Relaxed structures from a DFT study of one CO molecule in amorphous SiO2 of ordinary density, built by bond switching

They can include metastable forms, forms that only their symmetry keeps from distorting, and reference structures, such as a clean host or a free molecule. Many lattices were held, and may come from another functional. Learned potentials proposed many of the starting structures, and made any amorphous part.

A cell of the film with one added CO (1 C, 73 O and 36 Si atoms), relaxed in r2SCAN+rVV10:
110
Lattice="11.4736 -0.0579 0.1384 -0.0578 11.8644 0.1829 0.1383 0.1832 11.6445" pbc="T T T"
O 4.288 7.23 0.305
O 5.987 10.271 0.283
O 9.316 9.656 0.502
Si 4.936 3.077 0.728
O 6.52 2.804 0.792
O 9.516 4.299 0.757
Si 0.618 1.001 0.897
O 11.332 2.357 0.912
O 11.006 11.572 1.02
O 8.817 1.764 1.082
O 4.743 4.549 1.382
Si 9.927 2.9 1.474
O 4.125 1.96 1.589
O 2.125 8.218 1.578
Si 3.681 7.803 1.673
Si 10.203 10.329 1.663
Si 5.696 10.146 1.862
O 4.477 9.133 2.11
O 11.227 9.199 2.192
O 1.281 0.826 2.342
O 5.375 11.618 2.409
Si 1.165 8.873 2.713
O 6.944 9.557 2.687
Si 4.62 1.003 2.808
Si 4.849 5.346 2.799
O 3.845 6.606 2.759
O 9.226 10.803 2.88
O 10.141 3.158 3.04
O 6.339 5.935 3.175
O 1.863 10.214 3.288
O 3.404 0.462 3.723
O 5.626 1.877 3.711
O 8.904 5.366 3.711
Si 8.137 9.9 3.694
Si 1.845 11.777 3.697
O 0.985 7.757 3.861
O 4.457 4.286 3.979
Si 10.104 4.35 4.115
O 11.462 5.236 4.199
O 8.875 8.52 4.15
Si 7.407 5.424 4.293
Si 5.501 3.207 4.612
O 6.954 3.908 4.661
O 1.033 0.105 4.856
Si 0.398 6.645 4.856
C 4.872 8.318 5.104
O 7.604 10.579 5.091
O 3.789 8.641 5.225
O 10.802 9.86 5.284
O 9.846 3.603 5.516
Si 9.789 8.598 5.496
O 9.989 0.485 5.654
O 7.476 6.234 5.711
O 10.555 7.211 5.735
O 1.442 6.297 6.021
Si 11.179 11.294 5.953
O 5.046 2.751 6.087
O 7.432 1.708 6.35
Si 8.841 0.962 6.72
Si 7.739 10.151 6.679
O 5.33 0.24 6.828
O 8.826 8.954 6.755
Si 5.925 1.727 6.978
Si 9.793 3.587 7.121
Si 7.481 5.715 7.252
O 3.655 6.268 7.328
O 0.113 11.021 7.336
O 6.334 9.737 7.359
Si 2.075 6.601 7.463
O 8.295 11.42 7.543
O 8.606 4.591 7.567
O 6.022 5.098 7.56
O 9.546 2.07 7.667
O 11.242 4.02 7.663
O 3.775 10.162 7.766
O 1.977 8.168 7.85
Si 5.237 10.797 7.949
Si 4.604 5.371 8.263
O 7.724 6.938 8.265
O 5.754 2.163 8.545
O 3.862 3.973 8.505
O 1.381 5.733 8.654
Si 2.821 9.257 8.699
Si 0.399 11.061 8.918
Si 0.386 4.487 8.959
O 0.662 0.756 9.097
O 3.209 1.586 9.203
Si 4.4 2.679 9.296
O 1.721 10.231 9.368
O 5.583 11.204 9.486
O 1.18 3.261 9.658
O 4.789 6.086 9.701
O 3.843 8.559 9.746
Si 1.713 1.735 9.82
Si 7.858 7.233 9.845
O 10.627 10.369 9.838
O 10.589 4.871 10.005
O 9.102 8.223 10.098
O 8.028 10.578 10.095
Si 4.887 7.523 10.423
O 6.466 7.921 10.352
O 8.457 3.225 10.482
Si 9.33 9.756 10.541
O 8.182 5.85 10.632
Si 6.7 11.267 10.658
O 4.636 3.126 10.829
Si 9.223 4.634 10.838
O 7.163 0.909 10.925
O 1.851 1.248 11.362
Si 7.804 2.221 11.602
